Relaxed structures from a DFT study of Al(C2H5)Cl adsorbed on Al-terminated Al3Ta(110)

They can include metastable forms and reference structures, such as a clean host or a free molecule. Learned potentials proposed many of the starting structures, and made any amorphous part.

A slab (Al67C2ClH5Ta18), relaxed in rev-vdW-DF2 with the first 48 atoms held:
93
Lattice="10.8783 0 0 -2.7196 12.8247 0 0 0 25" pbc="T T F"
Al 1.36 2.138 6
Al 4.079 2.138 6
Al 6.799 2.138 6
Al 9.518 2.138 6
Al -1.36 6.412 6
Al 1.36 6.412 6
Al 4.079 6.412 6
Al 6.799 6.412 6
Al -1.36 10.687 6
Al 1.36 10.687 6
Al 4.079 10.687 6
Al 6.799 10.687 6
Al 0 0 7.36
Ta 2.72 0 7.36
Al 5.439 0 7.36
Ta 8.159 0 7.36
Ta 0 4.275 7.36
Al 2.72 4.275 7.36
Ta 5.439 4.275 7.36
Al 8.159 4.275 7.36
Al 0 8.55 7.36
Ta 2.72 8.55 7.36
Al 5.439 8.55 7.36
Ta 8.159 8.55 7.36
Al 1.36 2.138 8.72
Al 4.079 2.138 8.72
Al 6.799 2.138 8.72
Al 9.518 2.138 8.72
Al -1.36 6.412 8.72
Al 1.36 6.412 8.72
Al 4.079 6.412 8.72
Al 6.799 6.412 8.72
Al -1.36 10.687 8.72
Al 1.36 10.687 8.72
Al 4.079 10.687 8.72
Al 6.799 10.687 8.72
Ta 0 0 10.079
Al 2.72 0 10.079
Ta 5.439 0 10.079
Al 8.159 0 10.079
Al 0 4.275 10.079
Ta 2.72 4.275 10.079
Al 5.439 4.275 10.079
Ta 8.159 4.275 10.079
Ta 0 8.55 10.079
Al 2.72 8.55 10.079
Ta 5.439 8.55 10.079
Al 8.159 8.55 10.079
Al 1.363 2.138 11.414
Al 4.079 2.133 11.411
Al 6.797 2.135 11.413
Al 9.517 2.141 11.416
Al 1.357 6.409 11.399
Al 4.076 6.411 11.41
Al 6.802 6.418 11.4
Al 9.518 6.409 11.423
Al -1.361 10.685 11.416
Al 1.359 10.687 11.417
Al 4.076 10.69 11.412
Al 6.799 10.691 11.39
Ta 2.719 0.003 12.789
Ta 8.153 0.005 12.783
Ta 0.01 4.286 12.785
Ta 5.438 4.264 12.781
Ta 2.715 8.549 12.783
Ta 8.149 8.541 12.822
Al 0.001 0.019 13.016
Al 5.435 0.001 13.009
Al 2.727 4.263 12.997
Al 8.169 4.281 13.025
Al 0.002 8.524 12.988
Al 5.416 8.559 12.97
Al 1.395 6.393 14.02
Al 6.747 6.359 14.01
Al 6.767 10.736 14.003
Al 1.355 2.147 14.055
Al 4.076 2.134 14.052
Al 6.801 2.139 14.053
Al 9.521 2.148 14.059
Al -1.307 6.373 14.142
Al 4.072 6.41 14.056
Al -1.341 10.715 14.051
Al 1.357 10.681 14.061
Al 4.061 10.692 14.051
Al 7.977 8.45 15.505
Cl -1.355 6.968 16.485
H 6.003 9.444 16.814
C 7.027 9.142 17.101
H 7.856 11.181 17.112
H 6.911 8.302 17.808
C 7.755 10.312 17.785
H -2.107 10.029 18.102
H 7.22 10.661 18.682

A slab (Al67C2ClH5Ta18), relaxed in rev-vdW-DF2 with the first 48 atoms held:
93
Lattice="10.8783 0 0 -2.7196 12.8247 0 0 0 25" pbc="T T F"
Al 1.36 2.138 6
Al 4.079 2.138 6
Al 6.799 2.138 6
Al 9.518 2.138 6
Al -1.36 6.412 6
Al 1.36 6.412 6
Al 4.079 6.412 6
Al 6.799 6.412 6
Al -1.36 10.687 6
Al 1.36 10.687 6
Al 4.079 10.687 6
Al 6.799 10.687 6
Al 0 0 7.36
Ta 2.72 0 7.36
Al 5.439 0 7.36
Ta 8.159 0 7.36
Ta 0 4.275 7.36
Al 2.72 4.275 7.36
Ta 5.439 4.275 7.36
Al 8.159 4.275 7.36
Al 0 8.55 7.36
Ta 2.72 8.55 7.36
Al 5.439 8.55 7.36
Ta 8.159 8.55 7.36
Al 1.36 2.138 8.72
Al 4.079 2.138 8.72
Al 6.799 2.138 8.72
Al 9.518 2.138 8.72
Al -1.36 6.412 8.72
Al 1.36 6.412 8.72
Al 4.079 6.412 8.72
Al 6.799 6.412 8.72
Al -1.36 10.687 8.72
Al 1.36 10.687 8.72
Al 4.079 10.687 8.72
Al 6.799 10.687 8.72
Ta 0 0 10.079
Al 2.72 0 10.079
Ta 5.439 0 10.079
Al 8.159 0 10.079
Al 0 4.275 10.079
Ta 2.72 4.275 10.079
Al 5.439 4.275 10.079
Ta 8.159 4.275 10.079
Ta 0 8.55 10.079
Al 2.72 8.55 10.079
Ta 5.439 8.55 10.079
Al 8.159 8.55 10.079
Al 1.359 2.139 11.41
Al 4.081 2.139 11.417
Al 6.799 2.138 11.415
Al 9.519 2.138 11.411
Al 1.36 6.409 11.391
Al 4.079 6.418 11.423
Al 6.797 6.412 11.416
Al 9.514 6.409 11.414
Al -1.362 10.689 11.41
Al 1.361 10.683 11.395
Al 4.078 10.691 11.422
Al 6.797 10.69 11.399
Ta 2.719 0.003 12.781
Ta -0.006 4.266 12.783
Ta 5.439 4.273 12.787
Ta 8.153 8.55 12.783
Ta 2.708 8.563 12.824
Ta 5.449 12.819 12.785
Al 0.008 0.011 12.995
Al 2.721 4.258 13.014
Al 8.153 4.271 13.013
Al -0.025 8.539 12.977
Al 5.441 8.575 12.985
Al 2.728 12.819 13.024
Al 9.512 2.127 14.049
Al 1.324 6.359 14.006
Al 1.311 10.726 14.001
Al 6.831 10.707 14.021
Al 1.359 2.137 14.053
Al 4.083 2.135 14.058
Al 6.8 2.128 14.058
Al 4.097 6.378 14.064
Al 6.799 6.419 14.061
Al 9.501 6.406 14.056
Al -1.369 10.69 14.051
Al 4.131 10.733 14.137
Al 2.628 8.581 15.508
Cl 4.041 10.193 16.485
H -0.333 8.748 16.612
H 1.342 6.862 16.945
C 1.641 7.916 17.096
C 0.402 8.763 17.435
H 0.666 9.817 17.618
H 2.346 7.907 17.947
H -0.114 8.394 18.337

A slab (Al67C2ClH5Ta18), relaxed in rev-vdW-DF2 with the first 48 atoms held:
93
Lattice="10.8783 0 0 -2.7196 12.8247 0 0 0 25" pbc="T T F"
Al 1.36 2.138 6
Al 4.079 2.138 6
Al 6.799 2.138 6
Al 9.518 2.138 6
Al -1.36 6.412 6
Al 1.36 6.412 6
Al 4.079 6.412 6
Al 6.799 6.412 6
Al -1.36 10.687 6
Al 1.36 10.687 6
Al 4.079 10.687 6
Al 6.799 10.687 6
Al 0 0 7.36
Ta 2.72 0 7.36
Al 5.439 0 7.36
Ta 8.159 0 7.36
Ta 0 4.275 7.36
Al 2.72 4.275 7.36
Ta 5.439 4.275 7.36
Al 8.159 4.275 7.36
Al 0 8.55 7.36
Ta 2.72 8.55 7.36
Al 5.439 8.55 7.36
Ta 8.159 8.55 7.36
Al 1.36 2.138 8.72
Al 4.079 2.138 8.72
Al 6.799 2.138 8.72
Al 9.518 2.138 8.72
Al -1.36 6.412 8.72
Al 1.36 6.412 8.72
Al 4.079 6.412 8.72
Al 6.799 6.412 8.72
Al -1.36 10.687 8.72
Al 1.36 10.687 8.72
Al 4.079 10.687 8.72
Al 6.799 10.687 8.72
Ta 0 0 10.079
Al 2.72 0 10.079
Ta 5.439 0 10.079
Al 8.159 0 10.079
Al 0 4.275 10.079
Ta 2.72 4.275 10.079
Al 5.439 4.275 10.079
Ta 8.159 4.275 10.079
Ta 0 8.55 10.079
Al 2.72 8.55 10.079
Ta 5.439 8.55 10.079
Al 8.159 8.55 10.079
Al 1.359 2.135 11.413
Al 4.078 2.141 11.415
Al 6.802 2.138 11.414
Al 9.519 2.133 11.411
Al 1.362 6.416 11.395
Al 4.079 6.409 11.421
Al 6.796 6.409 11.4
Al 9.515 6.411 11.409
Al -1.363 10.69 11.415
Al 1.359 10.691 11.39
Al 4.077 10.683 11.422
Al 6.798 10.687 11.416
Ta 2.714 0.007 12.783
Ta 8.159 0.004 12.787
Ta 0 4.267 12.784
Ta 5.449 4.285 12.783
Ta 2.708 8.538 12.826
Ta 8.153 8.549 12.783
Al 5.44 0.021 13.016
Al 10.874 0.001 13.01
Al 2.73 4.281 13.024
Al 8.166 4.263 12.995
Al 5.441 8.525 12.987
Al -0.025 8.56 12.977
Al 1.311 6.372 14
Al 6.832 6.393 14.021
Al 9.51 6.409 14.05
Al 1.325 10.74 14.005
Al 1.362 2.14 14.053
Al 4.083 2.15 14.058
Al 6.795 2.148 14.054
Al 9.515 2.135 14.052
Al 4.13 6.368 14.137
Al -1.378 10.693 14.056
Al 4.099 10.725 14.062
Al 6.797 10.682 14.062
Al 2.63 8.52 15.508
Cl 4.039 6.905 16.486
H -0.322 8.325 16.623
H 1.333 10.23 16.947
C 1.645 9.18 17.099
C 0.416 8.319 17.443
H 0.694 7.269 17.626
H 2.352 9.198 17.947
H -0.1 8.682 18.347

A slab (Al67C2ClH5Ta18), relaxed in rev-vdW-DF2 with the first 48 atoms held:
93
Lattice="10.8783 0 0 -2.7196 12.8247 0 0 0 25" pbc="T T F"
Al 1.36 2.138 6
Al 4.079 2.138 6
Al 6.799 2.138 6
Al 9.518 2.138 6
Al -1.36 6.412 6
Al 1.36 6.412 6
Al 4.079 6.412 6
Al 6.799 6.412 6
Al -1.36 10.687 6
Al 1.36 10.687 6
Al 4.079 10.687 6
Al 6.799 10.687 6
Al 0 0 7.36
Ta 2.72 0 7.36
Al 5.439 0 7.36
Ta 8.159 0 7.36
Ta 0 4.275 7.36
Al 2.72 4.275 7.36
Ta 5.439 4.275 7.36
Al 8.159 4.275 7.36
Al 0 8.55 7.36
Ta 2.72 8.55 7.36
Al 5.439 8.55 7.36
Ta 8.159 8.55 7.36
Al 1.36 2.138 8.72
Al 4.079 2.138 8.72
Al 6.799 2.138 8.72
Al 9.518 2.138 8.72
Al -1.36 6.412 8.72
Al 1.36 6.412 8.72
Al 4.079 6.412 8.72
Al 6.799 6.412 8.72
Al -1.36 10.687 8.72
Al 1.36 10.687 8.72
Al 4.079 10.687 8.72
Al 6.799 10.687 8.72
Ta 0 0 10.079
Al 2.72 0 10.079
Ta 5.439 0 10.079
Al 8.159 0 10.079
Al 0 4.275 10.079
Ta 2.72 4.275 10.079
Al 5.439 4.275 10.079
Ta 8.159 4.275 10.079
Ta 0 8.55 10.079
Al 2.72 8.55 10.079
Ta 5.439 8.55 10.079
Al 8.159 8.55 10.079
Al 1.361 2.136 11.41
Al 4.079 2.137 11.411
Al 6.799 2.137 11.415
Al 9.516 2.136 11.417
Al -1.361 6.417 11.395
Al 1.362 6.411 11.41
Al 4.082 6.409 11.399
Al 6.801 6.409 11.422
Al -1.36 10.691 11.391
Al 1.364 10.691 11.414
Al 4.082 10.688 11.416
Al 6.8 10.682 11.423
Ta 2.725 0.009 12.783
Ta 8.159 0.002 12.787
Ta 0 4.272 12.781
Ta 5.429 4.281 12.785
Ta 2.725 8.55 12.783
Ta 8.17 8.537 12.825
Al -0.002 0.017 13.014
Al 5.445 0.004 13.013
Al 2.711 4.264 12.995
Al 8.15 4.281 13.024
Al 5.437 8.524 12.985
Al 0.025 8.561 12.977
Al 4.085 2.148 14.049
Al -1.311 6.374 14.001
Al 4.047 6.392 14.021
Al -1.324 10.741 14.006
Al 1.36 2.138 14.053
Al 6.798 2.147 14.058
Al 9.515 2.14 14.058
Al 1.369 6.41 14.051
Al 6.747 6.367 14.137
Al 1.377 10.694 14.056
Al 4.079 10.681 14.061
Al 6.781 10.722 14.064
Al 8.25 8.519 15.508
Cl 6.836 6.907 16.485
H 0.335 8.363 16.605
H -1.349 10.239 16.95
C -1.642 9.183 17.097
C -0.398 8.341 17.43
H -0.656 7.285 17.609
H 8.534 9.184 17.949
H 0.118 8.709 18.332

A slab (Al67C2ClH5Ta18), relaxed in rev-vdW-DF2 with the first 48 atoms held:
93
Lattice="10.8783 0 0 -2.7196 12.8247 0 0 0 25" pbc="T T F"
Al 1.36 2.138 6
Al 4.079 2.138 6
Al 6.799 2.138 6
Al 9.518 2.138 6
Al -1.36 6.412 6
Al 1.36 6.412 6
Al 4.079 6.412 6
Al 6.799 6.412 6
Al -1.36 10.687 6
Al 1.36 10.687 6
Al 4.079 10.687 6
Al 6.799 10.687 6
Al 0 0 7.36
Ta 2.72 0 7.36
Al 5.439 0 7.36
Ta 8.159 0 7.36
Ta 0 4.275 7.36
Al 2.72 4.275 7.36
Ta 5.439 4.275 7.36
Al 8.159 4.275 7.36
Al 0 8.55 7.36
Ta 2.72 8.55 7.36
Al 5.439 8.55 7.36
Ta 8.159 8.55 7.36
Al 1.36 2.138 8.72
Al 4.079 2.138 8.72
Al 6.799 2.138 8.72
Al 9.518 2.138 8.72
Al -1.36 6.412 8.72
Al 1.36 6.412 8.72
Al 4.079 6.412 8.72
Al 6.799 6.412 8.72
Al -1.36 10.687 8.72
Al 1.36 10.687 8.72
Al 4.079 10.687 8.72
Al 6.799 10.687 8.72
Ta 0 0 10.079
Al 2.72 0 10.079
Ta 5.439 0 10.079
Al 8.159 0 10.079
Al 0 4.275 10.079
Ta 2.72 4.275 10.079
Al 5.439 4.275 10.079
Ta 8.159 4.275 10.079
Ta 0 8.55 10.079
Al 2.72 8.55 10.079
Ta 5.439 8.55 10.079
Al 8.159 8.55 10.079
Al 1.365 2.141 11.405
Al 4.082 2.139 11.418
Al 6.8 2.133 11.423
Al 9.518 2.139 11.393
Al -1.359 6.411 11.41
Al 1.36 6.412 11.411
Al 4.08 6.412 11.415
Al 6.797 6.411 11.416
Al -1.357 10.686 11.412
Al 1.363 10.685 11.395
Al 4.082 10.685 11.424
Al 6.797 10.692 11.401
Ta 2.726 0.001 12.781
Ta 0.006 4.28 12.782
Ta 5.44 4.277 12.788
Ta 8.159 8.543 12.779
Ta 2.709 8.558 12.784
Ta 5.452 12.81 12.831
Al 0.026 0.008 12.976
Al 2.727 4.282 13.012
Al 8.157 4.29 13.012
Al -0.01 8.537 12.996
Al 5.43 8.555 13.023
Al 2.72 12.801 12.985
Al 1.381 2.146 14.037
Al 9.547 2.191 14.007
Al 1.366 6.422 14.049
Al 6.851 10.636 14.012
Al 1.321 10.666 14.014
Al 4.081 2.131 14.062
Al 6.783 2.168 14.069
Al -1.357 6.409 14.053
Al 4.077 6.423 14.058
Al 6.797 6.414 14.056
Al 4.023 10.641 14.14
Al -1.352 10.686 14.056
Al 5.583 12.725 15.526
Cl 3.982 11.23 16.456
H 0.435 0.551 16.611
H -0.429 2.082 16.866
C 9.227 0.295 17.238
C 10.559 1.051 17.242
H 6.637 12.127 17.707
H 8.486 0.816 17.872
H 0.106 1.127 18.256
